Relaxed structures: Fm-3m Li2O(111) on R-3m Ba3P2O8(0001)

3 cells of Li2O(111) on 1 of Ba3P2O8(0001), with [11-2] along [1-210]; the film is strained by −0.3% and −0.3% in the plane and +0.3% along its normal. The learned potential PET-MAD placed the film on the substrate, for up to three pairs of terminations. DFT then relaxed up to 6 Å on each side of the interface, with the rest of the substrate held and the rest of the film rigid, and the same atoms of each slab alone.

The interface (9 Ba, 42 Li, 45 O and 6 P atoms), relaxed in r2SCAN+rVV10:
102
Lattice="5.575 0 0 -2.7875 4.8281 0 0 0 51.2" pbc="T T F"
Ba -2.787 4.827 6.596
O 2.78 0.162 7.023
O 1.535 2.341 7.029
O 4.044 2.331 7.031
P 2.786 1.609 7.566
O 2.785 1.602 9.109
Ba 0.001 3.222 9.067
O -2.787 4.827 9.121
P 0 0 10.661
O 0 1.455 11.182
O -1.528 4.101 11.182
O 1.528 4.101 11.182
Ba 2.787 1.609 11.723
Ba 0 3.219 13.448
O 1.26 0.727 13.989
O 4.315 0.727 13.989
O 2.788 3.373 13.989
P 0 0 14.519
O 0 0 16.053
Ba 2.787 1.609 16.069
O 0 3.219 16.085
P 0 3.219 17.62
O -1.26 2.491 18.15
O 1.26 2.491 18.15
O 0 4.673 18.15
Ba 0 0 18.69
Ba 2.787 1.609 20.416
O -1.262 3.944 20.877
O 0.005 1.75 20.955
O 1.271 3.944 20.951
P -0.01 3.222 21.441
O -0.079 3.266 22.969
O 2.678 1.684 23.134
Ba -2.707 4.77 23.096
P 2.805 1.59 24.668
O 4.061 0.8 25.086
O 1.55 0.89 25.259
O 2.893 3.013 25.283
Ba 0.05 3.194 25.526
Li 1.118 1.13 27.381
Li 3.344 3.049 27.391
Li 3.833 0.013 27.663
O 0.04 3.101 28.087
O 2.793 1.438 28.262
O 2.8 4.658 28.253
Li -0.851 1.563 28.837
Li 1.809 2.999 28.901
Li -0.933 4.59 28.893
Li 2.818 1.428 30.185
Li 2.778 4.672 30.181
Li 0.017 3.067 30.271
O 4.669 1.463 30.857
O 1.856 3.053 30.867
O -0.912 4.651 30.867
Li 0.952 1.431 31.521
Li 3.712 3.057 31.521
Li 0.95 4.677 31.533
Li 4.659 1.446 32.842
Li 1.871 3.055 32.842
Li -0.916 4.665 32.842
O 0.942 1.446 33.503
O 3.729 3.055 33.503
O 0.942 4.665 33.503
Li 2.8 1.446 34.163
Li 0.013 3.055 34.163
Li 2.8 4.665 34.163
Li 0.942 1.446 35.485
Li 3.729 3.055 35.485
Li 0.942 4.665 35.485
O 2.8 1.446 36.146
O 0.013 3.055 36.146
O 2.8 4.665 36.146
Li 4.659 1.446 36.806
Li 1.871 3.055 36.806
Li -0.916 4.665 36.806
Li 2.8 1.446 38.128
Li 0.013 3.055 38.128
Li 2.8 4.665 38.128
O 4.659 1.446 38.788
O 1.871 3.055 38.788
O -0.916 4.665 38.788
Li 0.942 1.446 39.449
Li 3.729 3.055 39.449
Li 0.942 4.665 39.449
Li 4.66 1.445 40.755
Li 1.872 3.054 40.755
Li -0.916 4.664 40.755
O 0.947 1.445 41.403
O 3.734 3.054 41.403
O 0.947 4.664 41.403
Li 2.799 1.444 42.061
Li 0.012 3.053 42.061
Li 2.799 4.663 42.061
Li 0.945 1.448 43.375
Li 3.733 3.057 43.375
Li 0.945 4.666 43.375
O 2.803 1.446 44.035
O 0.015 3.055 44.035
O 2.803 4.665 44.035
Li 4.658 1.445 44.663
Li 1.87 3.055 44.663
Li -0.917 4.664 44.663

The strained slab of Fm-3m Li2O(111) alone (42 Li and 21 O atoms), relaxed in r2SCAN+rVV10:
63
Lattice="5.575 0 0 -2.7875 4.8281 0 0 0 30.24" pbc="T T F"
Li 0.944 1.436 6.582
Li 3.731 3.045 6.582
Li 0.944 4.654 6.582
O 2.802 1.436 7.208
O 0.014 3.045 7.208
O 2.802 4.655 7.208
Li 4.66 1.436 7.873
Li 1.872 3.045 7.873
Li -0.915 4.655 7.873
Li 2.802 1.437 9.19
Li 0.014 3.046 9.19
Li 2.802 4.655 9.19
O 4.66 1.437 9.847
O 1.872 3.046 9.847
O -0.915 4.656 9.847
Li 0.943 1.437 10.506
Li 3.73 3.046 10.506
Li 0.943 4.656 10.506
Li 4.66 1.438 11.816
Li 1.872 3.047 11.816
Li -0.915 4.657 11.816
O 0.943 1.438 12.476
O 3.73 3.047 12.476
O 0.943 4.657 12.476
Li 2.801 1.438 13.137
Li 0.014 3.047 13.137
Li 2.801 4.657 13.137
Li 0.943 1.438 14.458
Li 3.73 3.047 14.458
Li 0.943 4.657 14.458
O 2.801 1.438 15.119
O 0.014 3.047 15.119
O 2.801 4.657 15.119
Li 4.66 1.438 15.78
Li 1.872 3.047 15.78
Li -0.915 4.657 15.78
Li 2.801 1.438 17.101
Li 0.014 3.047 17.101
Li 2.801 4.657 17.101
O 4.66 1.438 17.762
O 1.872 3.047 17.762
O -0.915 4.657 17.762
Li 0.943 1.438 18.422
Li 3.73 3.047 18.422
Li 0.943 4.657 18.422
Li 4.66 1.437 19.729
Li 1.873 3.046 19.729
Li -0.915 4.656 19.729
O 0.948 1.437 20.376
O 3.735 3.046 20.376
O 0.948 4.656 20.376
Li 2.8 1.436 21.034
Li 0.013 3.046 21.034
Li 2.8 4.655 21.034
Li 0.946 1.44 22.348
Li 3.734 3.049 22.348
Li 0.946 4.658 22.348
O 2.804 1.438 23.008
O 0.016 3.047 23.008
O 2.803 4.657 23.008
Li 4.659 1.437 23.637
Li 1.871 3.047 23.637
Li -0.916 4.656 23.637
